Relaxed surfaces of ZrSn2 (Fddd)

Miller indices refer to the conventional cell with roughly a = 5.9 Å, b = 10.1 Å, c = 20.1 Å. A slab's termination, or an adsorbate's site, needn't be the most stable one. Unless it was free, the lattice is the bulk crystal's, which may come from another functional.

A (001) slab (8 Sn and 4 Zr atoms), relaxed in RPBE:
12
Lattice="6.0767 0 0 -3.1107 5.2201 0 0 0 25.0567" pbc="T T F"
Sn 5.181 1.075 8.192
Sn 2.142 1.078 9.294
Zr 0.58 3.686 9.877
Zr 3.618 3.689 9.977
Sn 5.171 1.079 11.092
Sn 2.063 2.839 12.527
Sn -0.914 4.531 12.53
Sn 5.171 1.079 13.964
Zr 2.131 1.081 15.08
Zr 0.573 3.69 15.18
Sn 3.609 3.696 15.763
Sn 5.162 1.086 16.865

A (001) slab with N added as an adsorbate (1 N, 8 Sn and 4 Zr atoms), relaxed in RPBE with the first 7 atoms held:
13
Lattice="2.966 5.2201 0 -6.0767 0 0 0 0 25.0567" pbc="T T F"
Sn -0.896 1.075 6.942
Sn -3.935 1.078 8.044
Zr 0.58 3.686 8.627
Zr -2.459 3.689 8.727
Sn -0.906 1.079 9.842
Sn -4.013 2.839 11.277
Sn -0.914 4.531 11.28
Sn -0.838 1.128 12.82
Zr -3.872 1.061 13.875
Zr 0.633 3.709 13.954
Sn -2.348 3.692 14.488
N -2.166 0.355 14.825
Sn -0.372 1.273 15.901

A (001) slab with N added as an adsorbate (1 N, 8 Sn and 4 Zr atoms), relaxed in RPBE with the first 7 atoms held:
13
Lattice="2.966 5.2201 0 -6.0767 0 0 0 0 25.0567" pbc="T T F"
Sn -0.896 1.075 6.942
Sn -3.935 1.078 8.044
Zr 0.58 3.686 8.627
Zr -2.459 3.689 8.727
Sn -0.906 1.079 9.842
Sn -4.013 2.839 11.277
Sn -0.914 4.531 11.28
Sn -0.928 1.348 12.936
Zr -4.018 1.046 13.91
Zr 0.81 3.845 13.92
N -3.889 2.768 14.894
Sn -1.947 3.694 15.519
Sn -1.068 0.827 15.943

A (001) slab (8 Sn and 4 Zr atoms), relaxed in RPBE with the first 7 atoms held:
12
Lattice="2.966 5.2201 0 -6.0767 0 0 0 0 25.0567" pbc="T T F"
Sn -0.896 1.075 6.942
Sn -3.935 1.078 8.044
Zr 0.58 3.686 8.627
Zr -2.459 3.689 8.727
Sn -0.906 1.079 9.842
Sn -4.013 2.839 11.277
Sn -0.914 4.531 11.28
Sn -0.901 1.052 12.713
Zr -3.936 1.069 13.824
Zr 0.587 3.677 13.94
Sn -2.454 3.683 14.505
Sn -0.887 1.081 15.61

A (001) slab (16 Sn and 8 Zr atoms), relaxed in r2SCAN:
24
Lattice="6.0359 0 0 -3.1153 5.1698 0 0 0 34.8741" pbc="T T F"
Sn 2.17 1.185 8.528
Sn 0.612 3.769 9.319
Zr 5.186 1.186 9.934
Zr 3.63 3.772 9.913
Sn 2.16 1.199 11.387
Sn -0.786 2.932 12.372
Sn 2.014 4.609 12.373
Sn 2.176 1.184 14.36
Zr 0.617 3.768 14.927
Zr 3.635 3.77 14.99
Sn 5.19 1.183 15.341
Sn 2.208 2.872 17.438
Sn -0.968 4.666 17.436
Sn 5.198 1.178 19.533
Zr 2.18 1.182 19.884
Zr 0.621 3.766 19.947
Sn 3.638 3.767 20.515
Sn 3.736 0.226 22.501
Sn 0.629 2.133 22.502
Sn 3.66 3.762 23.487
Zr 5.202 1.176 24.94
Zr 2.185 1.179 24.961
Sn 0.625 3.762 25.555
Sn 3.643 3.762 26.346

A (001) slab (32 Sn and 16 Zr atoms), relaxed in r2SCAN with the first 24 atoms held:
48
Lattice="6.0359 0 0 -0.1948 10.3396 0 0 0 32.888" pbc="T T F"
Sn 0.681 3.877 12.469
Sn 3.602 9.047 12.469
Zr 3.699 3.877 12.948
Zr 0.584 9.047 12.948
Zr 5.257 1.292 12.985
Zr 2.142 6.462 12.985
Sn 2.239 1.292 13.465
Sn 5.16 6.462 13.465
Sn 5.318 2.963 15.451
Sn 2.081 4.791 15.451
Sn 2.202 8.133 15.451
Sn 5.002 9.961 15.451
Sn 2.239 1.292 17.437
Sn 5.16 6.462 17.437
Zr 0.681 3.877 17.917
Zr 3.602 9.047 17.917
Zr 3.699 3.877 17.954
Zr 0.584 9.047 17.954
Sn 5.257 1.292 18.433
Sn 2.142 6.462 18.433
Sn 2.3 2.963 20.419
Sn 5.099 4.791 20.419
Sn 5.22 8.133 20.419
Sn 1.984 9.961 20.419
Sn 3.699 3.877 7.501
Sn 0.584 9.047 7.504
Sn 0.681 3.877 7.668
Sn 3.602 9.047 7.668
Zr 2.24 1.293 8.066
Zr 5.257 1.292 8.102
Zr 2.142 6.462 8.102
Zr 5.159 6.462 8.066
Sn 0.89 0.438 10.52
Sn 3.589 2.145 10.521
Sn 3.81 5.61 10.521
Sn 0.473 7.317 10.52
Sn 5.316 1.283 21.595
Sn 2.083 6.472 21.595
Zr 0.681 3.877 22.826
Zr 2.223 1.305 22.902
Zr 5.175 6.449 22.902
Zr 3.602 9.047 22.876
Sn 3.699 3.877 23.305
Sn 0.584 9.047 23.46
Sn 5.039 1.184 24.526
Sn 2.359 6.57 24.526
Sn 1.336 2.563 25.623
Sn 0.027 5.192 25.623

A (011) slab (24 Sn and 12 Zr atoms), relaxed in r2SCAN:
36
Lattice="5.9377 0 0 0 11.2411 0 0 0 27.0798" pbc="T T F"
Sn 5.292 1.104 7.594
Sn 3.615 6.724 7.594
Zr 2.276 1.448 7.784
Zr 0.693 7.069 7.784
Sn 0.897 4.041 8.111
Sn 2.072 9.661 8.111
Sn 3.811 3.278 9.455
Sn 5.096 8.899 9.455
Zr 3.644 0.161 10.067
Zr 5.262 5.781 10.067
Sn 0.706 0.555 10.252
Sn 2.263 6.175 10.252
Sn 0.743 4.053 12.18
Sn 2.226 9.673 12.18
Zr 3.73 4.515 12.356
Zr 5.176 10.136 12.356
Sn 3.69 1.428 12.87
Sn 5.216 7.049 12.87
Sn 0.722 0.692 14.21
Sn 2.247 6.313 14.21
Zr 2.207 3.226 14.724
Zr 0.761 8.847 14.724
Sn 5.195 3.688 14.9
Sn 3.712 9.309 14.9
Sn 3.675 1.566 16.828
Sn 5.232 7.186 16.828
Zr 0.675 1.96 17.013
Zr 2.294 7.58 17.013
Sn 2.127 4.463 17.625
Sn 0.842 10.083 17.625
Sn 5.041 3.7 18.969
Sn 3.866 9.321 18.969
Zr 5.245 0.672 19.296
Zr 3.662 6.293 19.296
Sn 2.323 1.017 19.486
Sn 0.646 6.637 19.486
